Relaxed point defects in Ba2AgLi3Te4 (P-3m1)

Each is one defect in a periodic cell, named by the atoms that it adds and removes. Nearby atoms may have rearranged, and its site needn't be the most stable one. Unless it was free, the lattice is the bulk crystal's, which may come from another functional.

Li in place of one Te atom (Ag6Ba12Li19Te23, charge +3), relaxed in r2SCAN+rVV10:
60
Lattice="4.7461 -8.2204 0 -4.7461 -8.2204 0 0 0 -23.7451" pbc="T T T"
Te 2.383 -9.51 -21.755
Te 0.001 -13.785 -21.679
Te 0.134 -5.411 -21.629
Ag 0.675 -11.333 -20.654
Li 2.371 -6.935 -20.746
Li -0.744 -3.102 -20.573
Li -2.281 -6.177 -20.548
Li 2.23 -4.186 -19.408
Li 2.269 -9.434 -18.891
Li 0.051 -13.697 -18.797
Li -2.402 -9.393 -18.551
Ag -0.07 -5.54 -18.629
Te -0.168 -10.916 -18.082
Te 0.062 -2.658 -18.077
Te 2.415 -6.731 -17.992
Te -2.444 -6.785 -17.95
Ba -0.023 -16.332 -15.722
Ba 2.354 -12.232 -15.75
Ba 0.006 -8.128 -15.712
Ba -2.397 -12.259 -15.628
Te 0.004 -13.625 -13.74
Te -2.422 -9.511 -13.74
Te 2.407 -9.519 -13.734
Te -0.052 -5.419 -13.716
Ag -0.003 -10.816 -12.925
Li -2.362 -6.755 -12.78
Li 2.322 -6.741 -12.771
Li -0.013 -2.722 -12.767
Li 0.008 -13.58 -10.93
Li -2.342 -9.544 -10.927
Li 2.359 -9.539 -10.917
Ag -0.005 -5.48 -10.756
Te 0.006 -10.889 -10.099
Te -2.417 -6.802 -10.08
Te 2.427 -6.789 -10.076
Te 0.012 -2.672 -10.071
Ba 0.012 -16.398 -7.985
Ba -2.364 -12.272 -7.993
Ba 2.381 -12.28 -7.998
Ba 0.007 -8.18 -7.988
Te 0.003 -13.661 -5.872
Te 0.008 -5.45 -5.853
Te -2.411 -9.554 -5.849
Te 2.441 -9.551 -5.848
Ag 0.022 -10.853 -5.19
Li -2.348 -6.811 -5.052
Li 2.367 -6.805 -5.093
Li 0.024 -2.763 -5.027
Li 0.048 -13.576 -3.201
Li -2.317 -9.596 -3.168
Li 2.354 -9.648 -3.177
Ag -0.018 -5.503 -3.057
Te 0.01 -10.899 -2.154
Te -2.408 -6.84 -2.186
Te 2.429 -6.841 -2.243
Te 0.053 -2.728 -2.148
Ba 2.414 -4.211 -0.276
Ba 4.713 -8.216 -0.228
Ba 0.068 -8.132 -0.249
Ba -2.354 -4.11 -0.199

Li in place of one Te atom (Ag6Ba12Li19Te23, charge -1), relaxed in r2SCAN+rVV10:
60
Lattice="4.7461 -8.2204 0 -4.7461 -8.2204 0 0 0 -23.7451" pbc="T T T"
Ba 2.342 -12.318 -23.739
Ba 0.044 -0.085 -23.698
Ag -0.075 -10.902 -21.843
Te 0.007 -13.86 -21.598
Te 2.53 -9.562 -21.564
Te -0.001 -5.508 -21.577
Li -2.251 -9.868 -21.321
Li 2.377 -6.893 -20.719
Li -2.38 -6.683 -20.633
Li -0.214 -2.89 -20.61
Li -0.082 -13.517 -18.894
Li 2.249 -9.563 -18.864
Ag -0.047 -5.497 -18.693
Li -2.49 -9.488 -18.545
Te -0.102 -10.861 -17.986
Te -2.476 -6.785 -17.877
Te 2.383 -6.79 -17.91
Te -0.048 -2.671 -17.861
Ba -2.397 -12.274 -15.817
Ba 2.272 -12.253 -15.83
Ba -0.04 -8.187 -15.823
Ba 4.694 -8.157 -15.783
Te -0.052 -13.658 -13.671
Te -2.46 -9.544 -13.678
Te 2.383 -9.528 -13.656
Te -0.058 -5.437 -13.681
Ag -0.031 -10.837 -12.914
Li -2.385 -6.791 -12.798
Li 2.297 -6.776 -12.78
Li -0.032 -2.759 -12.777
Li 0.001 -13.62 -10.923
Li -2.341 -9.596 -10.922
Li 2.356 -9.585 -10.903
Ag -0.002 -5.537 -10.788
Te 0.009 -10.938 -10.018
Te -2.415 -6.846 -10.031
Te 2.427 -6.832 -10.015
Te 0.014 -2.721 -10.009
Ba -2.368 -12.319 -7.899
Ba -4.727 -8.225 -7.917
Ba 0.011 -8.214 -7.896
Ba -2.351 -4.102 -7.911
Te 0.012 -13.721 -5.845
Te -2.408 -9.596 -5.816
Te 2.453 -9.59 -5.833
Te 0.016 -5.496 -5.789
Ag 0.038 -10.893 -5.044
Li -2.33 -6.844 -4.882
Li 2.373 -6.844 -4.893
Li 0.02 -2.815 -4.874
Li 0.047 -13.653 -3.045
Li -2.324 -9.632 -3.013
Li 2.377 -9.647 -3.037
Ag 0.043 -5.622 -2.831
Te 0.03 -10.972 -2.238
Te 2.522 -6.911 -2.157
Te -2.404 -6.89 -2.143
Te 0.016 -2.788 -2.138
Ba -2.318 -12.401 -0.028
Ba 0.082 -8.235 -0.002

Li in place of one Te atom (Ag6Ba12Li19Te23, charge +2, atomic moments summing to 0.2 μB), relaxed in r2SCAN+rVV10:
60
Lattice="4.7461 -8.2204 0 -4.7461 -8.2204 0 0 0 -23.7451" pbc="T T T"
Te 2.325 -9.562 -21.715
Te 0.004 -13.735 -21.629
Te 0.117 -5.416 -21.624
Ag 0.015 -10.996 -20.883
Li 2.384 -6.953 -20.781
Li -2.279 -6.409 -20.634
Li -0.625 -3.028 -20.616
Li 2.285 -4.15 -19.622
Li 2.256 -9.481 -18.916
Li -2.303 -9.402 -18.877
Li 0.121 -13.639 -18.827
Ag -0.033 -5.514 -18.662
Te -0.091 -10.909 -18.051
Te 0.112 -2.648 -18.081
Te -2.4 -6.806 -17.971
Te 2.452 -6.726 -18.015
Ba 0.014 -16.358 -15.79
Ba 2.391 -12.256 -15.809
Ba 0.016 -8.151 -15.773
Ba -2.369 -12.258 -15.691
Te 0.024 -13.64 -13.762
Te 2.434 -9.527 -13.75
Te -2.411 -9.521 -13.733
Te -0.016 -5.432 -13.73
Ag 0.019 -10.827 -12.94
Li -2.343 -6.767 -12.796
Li 2.349 -6.761 -12.801
Li 0.004 -2.744 -12.777
Li 0.011 -13.583 -10.953
Li -2.341 -9.551 -10.931
Li 2.36 -9.553 -10.935
Ag -0.005 -5.491 -10.78
Te 0.008 -10.896 -10.085
Te -2.417 -6.803 -10.069
Te 2.429 -6.798 -10.08
Te 0.012 -2.682 -10.057
Ba 0.008 -16.407 -7.963
Ba -2.369 -12.281 -7.969
Ba 2.381 -12.281 -7.963
Ba 0.008 -8.186 -7.961
Te -0.003 -13.67 -5.844
Te -2.418 -9.557 -5.836
Te 2.44 -9.543 -5.818
Te 0.005 -5.459 -5.808
Ag 0.018 -10.853 -5.143
Li -2.355 -6.812 -4.984
Li 2.358 -6.799 -4.977
Li 0.015 -2.769 -4.966
Li 0.02 -13.593 -3.136
Li -2.328 -9.589 -3.126
Li 2.369 -9.598 -3.109
Ag -0.015 -5.523 -2.976
Te 0.022 -10.901 -2.172
Te -2.433 -6.843 -2.15
Te 2.428 -6.818 -2.123
Te 0.036 -2.72 -2.127
Ba -2.318 -12.341 -0.165
Ba 2.371 -12.331 -0.148
Ba 0.005 -8.183 -0.131
Ba 4.728 -8.24 -0.091

Ag in place of one Te atom (Ag7Ba12Li18Te23, charge +1), relaxed in r2SCAN+rVV10:
60
Lattice="4.7461 -8.2204 0 -4.7461 -8.2204 0 0 0 -23.7451" pbc="T T T"
Te -0.01 -13.71 -21.608
Te -2.415 -9.622 -21.581
Te 2.411 -9.612 -21.575
Te -0.005 -5.505 -21.622
Ag 0.005 -10.931 -21.011
Li -2.318 -6.833 -20.738
Li 2.305 -6.829 -20.733
Li -0.004 -2.865 -20.705
Li -0.001 -13.853 -18.912
Li -2.555 -9.507 -18.886
Li 2.567 -9.497 -18.881
Ag -0.007 -5.532 -18.749
Ag 0.002 -10.95 -18.201
Te -2.402 -6.85 -17.94
Te 2.404 -6.844 -17.934
Te 0.004 -2.74 -17.901
Ba 0.006 -16.424 -15.773
Ba -2.372 -12.312 -15.79
Ba 2.38 -12.312 -15.781
Ba 0.003 -8.209 -15.755
Te -0.004 -13.694 -13.729
Te -2.412 -9.598 -13.708
Te 2.418 -9.59 -13.706
Te -0.002 -5.492 -13.726
Ag 0.011 -10.893 -12.914
Li -2.359 -6.831 -12.78
Li 2.356 -6.826 -12.777
Li 0.003 -2.795 -12.76
Li 0.001 -13.624 -10.927
Li -2.343 -9.603 -10.906
Li 2.35 -9.6 -10.902
Ag -0.01 -5.539 -10.756
Te 0.002 -10.942 -10.044
Te -2.424 -6.849 -10.045
Te 2.42 -6.841 -10.042
Te 0.005 -2.732 -10.024
Ba -2.372 -12.329 -7.9
Ba 2.372 -12.33 -7.9
Ba -0.001 -8.217 -7.901
Ba 4.745 -8.219 -7.904
Te -0.006 -13.713 -5.801
Te -2.421 -9.597 -5.788
Te 2.418 -9.591 -5.786
Te -0.003 -5.494 -5.773
Ag 0.006 -10.901 -5.04
Li -2.354 -6.84 -4.898
Li 2.347 -6.837 -4.896
Li -0.002 -2.806 -4.881
Li -0.001 -13.637 -3.048
Li -2.343 -9.616 -3.034
Li 2.345 -9.614 -3.033
Ag -0.01 -5.553 -2.891
Te 0.001 -10.953 -2.121
Te -2.425 -6.862 -2.111
Te 2.42 -6.856 -2.11
Te 0.003 -2.734 -2.097
Ba -0.003 -8.226 -0.035
Ba -2.368 -4.13 -0.04
Ba 2.361 -4.129 -0.041
Ba -0.005 -0.019 -0.014

Ag in place of one Te atom (Ag7Ba12Li18Te23, charge -1), relaxed in r2SCAN+rVV10:
60
Lattice="4.7461 -8.2204 0 -4.7461 -8.2204 0 0 0 -23.7451" pbc="T T T"
Ba 2.37 -12.292 -23.679
Ba 4.65 -8.191 -23.741
Ba -2.337 -12.236 -23.631
Ba -0.101 -8.313 -23.617
Ag -2.571 -9.647 -21.788
Te 0.051 -13.78 -21.579
Te 2.438 -9.579 -21.584
Te 0.023 -5.51 -21.59
Ag -0.188 -10.761 -21.036
Li -0.1 -2.752 -20.811
Li 2.401 -6.89 -20.729
Li -2.343 -6.734 -20.698
Li -2.154 -9.676 -19.065
Li 0.023 -13.636 -18.868
Li 2.364 -9.628 -18.88
Ag 0.016 -5.532 -18.706
Te -2.379 -6.906 -17.967
Te 0.086 -2.718 -18.001
Te 0.057 -10.968 -17.942
Te 2.444 -6.857 -17.924
Ba -2.338 -12.324 -15.866
Ba -4.717 -8.259 -15.865
Ba -2.316 -4.124 -15.895
Ba 0.031 -8.258 -15.846
Te 0.032 -13.725 -13.736
Te -2.405 -9.607 -13.693
Te 2.461 -9.605 -13.707
Te 0.025 -5.505 -13.703
Ag 0.035 -10.904 -12.958
Li -2.333 -6.841 -12.817
Li 2.375 -6.845 -12.821
Li 0.014 -2.827 -12.789
Li 0.008 -13.635 -10.965
Li -2.347 -9.607 -10.931
Li 2.36 -9.606 -10.939
Ag -0.002 -5.553 -10.805
Te 0.003 -10.95 -10.045
Te -2.422 -6.854 -10.038
Te 2.432 -6.849 -10.038
Te 0.005 -2.732 -10.012
Ba 0.005 -16.428 -7.887
Ba -2.368 -12.336 -7.888
Ba 2.359 -12.34 -7.89
Ba -0.004 -8.221 -7.9
Te -0.016 -13.715 -5.8
Te -2.42 -9.599 -5.787
Te 2.416 -9.586 -5.792
Te -0.017 -5.501 -5.81
Ag 0.008 -10.9 -5.007
Li -2.35 -6.829 -4.844
Li 2.306 -6.822 -4.841
Li -0.01 -2.823 -4.846
Li -0.045 -13.651 -2.984
Li 2.356 -9.589 -2.982
Li -2.372 -9.6 -2.948
Ag -0.091 -5.535 -2.839
Te 0.007 -10.951 -2.142
Te -2.478 -6.849 -2.104
Te 2.321 -6.818 -2.094
Te -0.013 -2.739 -2.124

Ag in place of one Te atom (Ag7Ba12Li18Te23, charge -3), relaxed in r2SCAN+rVV10:
60
Lattice="4.7461 -8.2204 0 -4.7461 -8.2204 0 0 0 -23.7451" pbc="T T T"
Ba 2.315 -12.253 -23.635
Ba -2.34 -12.224 -23.601
Ba -0.059 -8.279 -23.628
Ag -2.538 -9.631 -21.786
Te 0.03 -13.821 -21.579
Te -0.015 -5.499 -21.572
Te 2.508 -9.557 -21.544
Ag -0.167 -10.77 -21.191
Li -0.023 -2.701 -20.763
Li 2.389 -6.885 -20.728
Li -2.392 -6.848 -20.713
Li -2.205 -9.689 -19.037
Li 0.023 -13.631 -18.865
Li 2.364 -9.641 -18.843
Ag -0.017 -5.523 -18.677
Te 0.04 -10.981 -17.956
Te -2.404 -6.931 -17.981
Te 2.425 -6.858 -17.937
Te 0.066 -2.73 -17.949
Ba -2.339 -4.134 -15.882
Ba -2.33 -12.315 -15.846
Ba 0.012 -8.272 -15.833
Ba 0.008 -0.043 -15.839
Te 0.044 -13.75 -13.702
Te -2.428 -9.584 -13.691
Te 2.452 -9.582 -13.705
Te 0.028 -5.506 -13.666
Ag 0.017 -10.901 -13.024
Li -2.338 -6.855 -12.829
Li 2.372 -6.865 -12.827
Li -0.008 -2.821 -12.812
Li 0.011 -13.65 -10.939
Li -2.349 -9.588 -10.933
Li 2.362 -9.586 -10.934
Ag 0.001 -5.552 -10.728
Te -0.006 -10.954 -10.083
Te -2.434 -6.879 -10.048
Te 2.434 -6.879 -10.037
Te -0.01 -2.705 -10.041
Ba -2.369 -12.329 -7.905
Ba 2.366 -12.326 -7.913
Ba 0.009 -8.228 -7.91
Ba 4.742 -8.22 -7.893
Te 0.004 -13.723 -5.802
Te -2.422 -9.574 -5.764
Te 2.441 -9.572 -5.789
Te -0.001 -5.488 -5.801
Ag 0.015 -10.897 -5.062
Li -2.348 -6.834 -4.857
Li 2.319 -6.839 -4.866
Li -0.014 -2.818 -4.858
Li -0.025 -13.637 -2.992
Li 2.364 -9.58 -2.99
Li -2.372 -9.585 -2.921
Ag -0.055 -5.545 -2.848
Te 0.009 -10.944 -2.174
Te -2.457 -6.829 -2.103
Te 2.371 -6.825 -2.116
Te -0.021 -2.747 -2.113
Ba 4.683 -8.199 -0.009

Ag in place of one Te atom (Ag7Ba12Li18Te23, charge -2, atomic moments summing to 0.3 μB), loosely relaxed in r2SCAN+rVV10:
60
Lattice="4.7461 -8.2204 0 -4.7461 -8.2204 0 0 0 -23.7451" pbc="T T T"
Ba 2.336 -12.269 -23.659
Ba 4.691 -8.209 -23.72
Ba -2.339 -12.204 -23.599
Ba -0.106 -8.297 -23.615
Ag -2.565 -9.636 -21.792
Te 0.043 -13.797 -21.582
Te 2.454 -9.57 -21.567
Te 0.003 -5.503 -21.579
Ag -0.198 -10.765 -21.086
Li -0.064 -2.723 -20.794
Li 2.392 -6.886 -20.726
Li -2.36 -6.774 -20.698
Li -2.173 -9.685 -19.068
Li 0.03 -13.638 -18.867
Li 2.368 -9.637 -18.866
Ag 0.005 -5.531 -18.693
Te -2.384 -6.92 -17.967
Te 0.079 -2.725 -17.972
Te 0.055 -10.977 -17.948
Te 2.445 -6.861 -17.924
Ba -2.325 -12.333 -15.87
Ba 0.03 -8.258 -15.854
Ba -4.719 -8.246 -15.867
Ba -2.328 -4.138 -15.899
Te 0.043 -13.738 -13.724
Te -2.405 -9.601 -13.687
Te 2.465 -9.6 -13.703
Te 0.035 -5.507 -13.686
Ag 0.036 -10.91 -12.975
Li 2.381 -6.855 -12.828
Li -2.327 -6.845 -12.821
Li 0.013 -2.83 -12.793
Li 0.011 -13.64 -10.958
Li -2.347 -9.603 -10.926
Li 2.361 -9.603 -10.935
Ag -0.002 -5.552 -10.78
Te -0.001 -10.953 -10.059
Te -2.429 -6.865 -10.044
Te 2.432 -6.861 -10.044
Te -0.002 -2.724 -10.02
Ba -2.376 -12.321 -7.895
Ba 2.366 -12.332 -7.904
Ba -4.738 -8.221 -7.893
Ba -0.009 -8.227 -7.905
Te -0.008 -13.721 -5.8
Te -2.42 -9.587 -5.778
Te 2.427 -9.581 -5.795
Te -0.013 -5.495 -5.808
Ag 0.012 -10.898 -5.025
Li -2.352 -6.83 -4.85
Li 2.308 -6.83 -4.854
Li -0.013 -2.819 -4.856
Li -0.047 -13.644 -2.986
Li 2.349 -9.583 -2.988
Li -2.375 -9.594 -2.934
Ag -0.085 -5.535 -2.845
Te 0.006 -10.949 -2.155
Te -2.476 -6.838 -2.11
Te 2.335 -6.818 -2.111
Te -0.025 -2.739 -2.129

Ag in place of one Ba atom (Ag7Ba11Li18Te24, charge -1), loosely relaxed in r2SCAN+rVV10:
60
Lattice="4.7461 -8.2204 0 -4.7461 -8.2204 0 0 0 -23.7451" pbc="T T T"
Ag -3.582 -7.449 -23.3
Te -2.529 -9.559 -21.687
Te 2.465 -9.526 -21.684
Te -0.001 -13.697 -21.649
Te 0.011 -5.487 -21.611
Ag 0.027 -10.699 -20.949
Li 2.405 -6.871 -20.829
Li -2.354 -6.817 -20.756
Li -0.066 -2.757 -20.791
Li 2.301 -9.617 -18.959
Li -0.003 -13.656 -18.919
Li -2.385 -9.592 -18.938
Ag -0.013 -5.544 -18.749
Te -0.048 -10.959 -17.997
Te -2.428 -6.852 -17.955
Te 2.404 -6.859 -17.965
Te -0.027 -2.73 -17.956
Ba 2.341 -12.327 -15.885
Ba -0.012 -8.238 -15.885
Ba 4.722 -8.226 -15.882
Ba 2.342 -4.125 -15.892
Te -0.03 -13.72 -13.742
Te -2.447 -9.609 -13.723
Te 2.404 -9.599 -13.709
Te -0.032 -5.507 -13.729
Ag -0.013 -10.904 -12.947
Li -2.374 -6.851 -12.82
Li 2.32 -6.841 -12.817
Li -0.02 -2.826 -12.795
Li -0.024 -13.667 -10.961
Li -2.372 -9.639 -10.941
Li 2.324 -9.637 -10.931
Ag -0.04 -5.583 -10.812
Te -0.032 -10.986 -10.046
Te -2.456 -6.891 -10.049
Te 2.395 -6.876 -10.047
Te -0.022 -2.767 -10.026
Ba 2.343 -12.356 -7.898
Ba -0.028 -8.268 -7.899
Ba 4.717 -8.259 -7.894
Ba 2.328 -4.143 -7.885
Te -0.046 -13.755 -5.805
Te -2.454 -9.644 -5.799
Te 2.395 -9.628 -5.805
Te -0.058 -5.558 -5.795
Ag -0.013 -10.932 -5.028
Li -2.403 -6.888 -4.854
Li 2.276 -6.866 -4.8
Li -0.037 -2.888 -4.824
Li -0.052 -13.71 -2.959
Li -2.44 -9.627 -2.944
Li 2.436 -9.588 -2.94
Ag 0.033 -5.544 -2.775
Te -0.003 -10.959 -2.161
Te -2.489 -6.9 -2.075
Te 2.443 -6.91 -2.083
Te 0.001 -2.747 -2.127
Ba 2.359 -4.139 -0.053
Ba 2.41 -12.255 -0.018
Ba 0.051 -8.218 -0.032

Ba in place of one Te atom (Ag6Ba13Li18Te23, charge +2), relaxed in r2SCAN+rVV10:
60
Lattice="4.7461 -8.2204 0 -4.7461 -8.2204 0 0 0 -23.7451" pbc="T T T"
Te -0.294 -13.475 -21.7
Te 2.588 -9.651 -21.625
Te -0.249 -5.661 -21.624
Ag -2.117 -10.314 -21.464
Li 2.059 -6.93 -20.84
Li -0.003 -3.115 -20.821
Ba -4.204 -8.007 -20.08
Li 1.867 -12.796 -19.767
Li -1.597 -12.637 -19.399
Li 2.255 -9.575 -18.905
Ag 0.256 -5.578 -18.804
Li -1.708 -9.59 -18.588
Te 0.439 -2.748 -18.089
Te 0.315 -11.159 -17.954
Te 2.648 -6.911 -18.011
Te -2.045 -6.884 -17.826
Ba -2.089 -12.408 -15.679
Ba 0.298 -8.314 -15.686
Ba -4.48 -8.248 -15.696
Ba -2.064 -4.149 -15.709
Te 0.279 -13.773 -13.697
Te -2.169 -9.682 -13.697
Te 2.695 -9.665 -13.668
Te 0.264 -5.586 -13.68
Ag 0.27 -10.963 -12.896
Li -2.092 -6.908 -12.756
Li 2.602 -6.907 -12.748
Li 0.245 -2.903 -12.729
Li 0.133 -13.714 -10.906
Li -2.232 -9.683 -10.893
Li 2.486 -9.683 -10.883
Ag 0.1 -5.62 -10.739
Te 0.115 -11.026 -10.058
Te -2.315 -6.94 -10.047
Te 2.533 -6.926 -10.04
Te 0.116 -2.816 -10.019
Ba 0.087 -8.308 -7.951
Ba -2.271 -12.416 -7.94
Ba -4.654 -8.308 -7.939
Ba -2.288 -4.205 -7.946
Te 0.071 -13.807 -5.82
Te -2.348 -9.684 -5.825
Te 2.482 -9.683 -5.838
Te 0.071 -5.587 -5.83
Ag 0.074 -11 -5.122
Li -2.287 -6.935 -4.97
Li 2.408 -6.944 -5.004
Li 0.048 -2.89 -5.001
Li -0.021 -13.744 -3.119
Li 2.214 -9.753 -3.145
Li -2.384 -9.702 -3.124
Ag -0.075 -5.617 -3.026
Te -0.116 -11.065 -2.161
Te 2.308 -7.011 -2.185
Te -0.131 -2.818 -2.206
Te -2.402 -6.96 -2.136
Ba 2.158 -4.301 -0.276
Ba -0.05 -0.118 -0.27
Ba 2.259 -12.43 -0.117
Ba -0.053 -8.409 -0.041

Ba in place of one Te atom (Ag6Ba13Li18Te23, charge +4), relaxed in r2SCAN+rVV10:
60
Lattice="4.7461 -8.2204 0 -4.7461 -8.2204 0 0 0 -23.7451" pbc="T T T"
Te -0.01 -13.751 -21.695
Te 2.482 -9.575 -21.716
Te -0.021 -5.556 -21.729
Li 2.182 -6.801 -20.766
Ag 0.677 -11.321 -20.543
Li -0.77 -3.351 -20.496
Li -2.306 -5.704 -20.375
Ba -4.195 -8.498 -20.097
Ag 0.171 -5.681 -18.79
Li -0.126 -13.49 -18.742
Li 2.219 -9.61 -18.726
Te 2.591 -6.952 -18.066
Te 0.057 -2.806 -17.974
Te 0.018 -10.944 -17.913
Te -2.327 -6.807 -17.907
Li -2.252 -9.605 -17.536
Ba 2.424 -4.261 -15.679
Ba -0.003 -16.36 -15.59
Ba 0.196 -8.148 -15.643
Ba -2.327 -4.071 -15.63
Te -2.305 -9.64 -13.929
Te 0.056 -13.703 -13.664
Te 0.037 -5.49 -13.659
Te 2.478 -9.59 -13.649
Ag 0.049 -10.9 -12.919
Li -2.281 -6.83 -12.771
Li 0.077 -2.806 -12.769
Li 2.383 -6.816 -12.69
Li -2.303 -9.616 -10.951
Li 0.036 -13.657 -10.869
Li 2.402 -9.601 -10.859
Ag 0.035 -5.552 -10.709
Te 0.027 -10.947 -10.118
Te -2.383 -6.885 -10.098
Te 0.059 -2.734 -10.092
Te 2.456 -6.857 -10.033
Ba -2.339 -12.323 -7.999
Ba -4.699 -8.25 -7.99
Ba 0.019 -8.249 -7.994
Ba -2.34 -4.125 -8.034
Te 0.031 -13.72 -5.909
Te -2.39 -9.613 -5.859
Te 2.448 -9.62 -5.881
Te 0.015 -5.502 -5.89
Ag 0.031 -10.929 -5.242
Li 2.38 -6.862 -5.185
Li -2.335 -6.864 -5.107
Li 0.029 -2.817 -5.081
Li 0.02 -13.6 -3.261
Li 2.282 -9.701 -3.24
Li -2.332 -9.641 -3.203
Ag -0.077 -5.483 -3.124
Te 2.331 -6.837 -2.348
Te -0.04 -10.964 -2.171
Te -2.406 -6.867 -2.245
Te 0.007 -2.753 -2.197
Ba 4.622 -8.193 -0.482
Ba 0.033 -8.192 -0.327
Ba -2.377 -4.156 -0.257
Ba 2.336 -4.242 -0.299

Ba in place of one Te atom (Ag6Ba13Li18Te23, charge -2), relaxed in r2SCAN+rVV10:
60
Lattice="4.7461 -8.2204 0 -4.7461 -8.2204 0 0 0 -23.7451" pbc="T T T"
Ba -2.328 -12.31 -23.684
Ba -2.347 -4.126 -23.743
Ba 0.032 -0.18 -23.732
Ba -0.04 -8.249 -23.573
Te 0.064 -13.899 -21.799
Te 0.021 -5.394 -21.676
Te 2.404 -9.627 -21.622
Te -2.436 -9.673 -21.448
Li 2.315 -6.772 -20.916
Li -2.1 -6.955 -20.749
Li -0.115 -2.811 -20.686
Li 0.019 -15.774 -19.636
Ba 0.561 -11.925 -19.061
Ag 0.214 -6.718 -19.129
Li 2.092 -8.836 -18.906
Ag -0.688 -9.211 -18.77
Li -3.066 -9.728 -18.688
Te -2.531 -6.617 -18.064
Te 2.8 -6.26 -18.1
Te -0.684 -2.413 -17.99
Ba 0.05 -8.051 -15.876
Ba 2.184 -3.818 -15.87
Ba 0.014 -16.272 -15.739
Ba -2.208 -4.213 -15.544
Ag 0.034 -10.882 -14.572
Te -0.035 -13.678 -13.594
Te 2.487 -9.466 -13.62
Te -2.399 -9.407 -13.632
Te 0.094 -5.41 -13.481
Li 2.429 -6.818 -12.763
Li -2.393 -6.778 -12.738
Li 0.045 -2.613 -12.743
Li 0.009 -13.569 -10.9
Li -2.245 -9.59 -10.927
Li 2.318 -9.594 -10.921
Ag 0.024 -5.505 -10.639
Te 0.032 -10.93 -9.926
Te -2.398 -6.822 -9.921
Te 2.455 -6.824 -9.91
Te 0.04 -2.678 -9.913
Ba -2.322 -12.303 -7.875
Ba 2.378 -12.297 -7.871
Ba 0.029 -8.232 -7.877
Ba -4.716 -8.198 -7.848
Te 0.018 -13.697 -5.706
Te -2.384 -9.581 -5.726
Te 2.458 -9.563 -5.711
Te 0.024 -5.486 -5.73
Ag 0.046 -10.875 -4.97
Li 0.033 -2.803 -4.864
Li -2.321 -6.829 -4.825
Li 2.364 -6.82 -4.795
Li -2.315 -9.633 -2.967
Li 2.389 -9.619 -2.954
Li 0.017 -13.677 -2.933
Ag 0.021 -5.643 -2.831
Te 0.034 -10.947 -2.077
Te -2.402 -6.91 -2.072
Te 0.05 -2.818 -2.141
Te 2.439 -6.893 -2.025

Ba in place of one Te atom (Ag6Ba13Li18Te23, charge +1, atomic moments summing to 0.3 μB), relaxed in r2SCAN+rVV10:
60
Lattice="4.7461 -8.2204 0 -4.7461 -8.2204 0 0 0 -23.7451" pbc="T T T"
Ba -0.084 -8.417 -23.736
Te -0.225 -13.566 -21.735
Te 2.592 -9.686 -21.602
Te -0.196 -5.648 -21.603
Ag -2.243 -10.135 -21.55
Li 2.108 -6.944 -20.848
Li 0.054 -3.114 -20.736
Ba -4.199 -8.06 -20.045
Li 1.842 -12.816 -19.754
Li -1.639 -12.475 -19.598
Li 2.26 -9.589 -18.877
Ag 0.244 -5.534 -18.775
Li -1.724 -9.652 -18.706
Te 2.645 -6.883 -18.024
Te 0.322 -2.743 -17.96
Te 0.308 -11.174 -17.904
Te -2.046 -6.9 -17.826
Ba -2.103 -12.416 -15.718
Ba 0.283 -8.325 -15.741
Ba -4.487 -8.239 -15.733
Ba -2.086 -4.18 -15.718
Te 0.255 -13.776 -13.677
Te -2.182 -9.677 -13.696
Te 2.685 -9.66 -13.664
Te 0.26 -5.599 -13.67
Ag 0.255 -10.961 -12.914
Li -2.107 -6.912 -12.769
Li 2.599 -6.918 -12.756
Li 0.235 -2.901 -12.75
Li 0.135 -13.722 -10.911
Li -2.225 -9.686 -10.907
Li 2.485 -9.686 -10.896
Ag 0.11 -5.626 -10.751
Te 0.118 -11.029 -10.057
Te -2.309 -6.945 -10.044
Te 2.538 -6.931 -10.031
Te 0.12 -2.818 -10.022
Ba -2.267 -12.418 -7.938
Ba -4.651 -8.309 -7.933
Ba 0.093 -8.316 -7.946
Ba -2.285 -4.203 -7.947
Te 0.075 -13.81 -5.833
Te -2.34 -9.686 -5.819
Te 2.487 -9.684 -5.844
Te 0.079 -5.591 -5.843
Ag 0.082 -11.003 -5.087
Li 2.411 -6.943 -4.963
Li 0.05 -2.896 -4.989
Li -2.278 -6.925 -4.95
Li -0.023 -13.747 -3.097
Li -2.367 -9.703 -3.083
Li 2.231 -9.729 -3.124
Ag -0.051 -5.633 -2.997
Te -0.071 -11.067 -2.176
Te -2.404 -6.95 -2.165
Te 2.328 -6.995 -2.178
Te -0.123 -2.838 -2.238
Ba -0.038 -0.153 -0.266
Ba 2.169 -4.253 -0.231
Ba 2.299 -12.444 -0.114
